Relaxed crystal structures

PaZr (Pmmn), relaxed in r2SCAN:
{"group": "Pmmn", "origin": 2, "cell": {"a": 3.108, "b": 5.312, "c": 11.558}, "sites": [["Pa", "2a", 0.25, 0.25, 0.0644], ["Pa", "2b", 0.25, 0.75, 0.1876], ["Zr", "2a", 0.25, 0.25, 0.5585], ["Zr", "2b", 0.25, 0.75, 0.6869]]}

PaZr (P4/mmm), relaxed in r2SCAN:
{"group": "P4/mmm", "cell": {"a": 3.094, "c": 5.049}, "sites": [["Pa", "1a", 0, 0, 0], ["Zr", "1d", 0.5, 0.5, 0.5]]}

Zr2NiGa3 (R-3m), relaxed in r2SCAN:
{"group": "R-3m", "cell": {"a": 5.208, "c": 12.368}, "sites": [["Zr", "6c", 0, 0, 0.373], ["Ni", "3a", 0, 0, 0], ["Ga", "9d", 0.5, 0, 0.5]]}
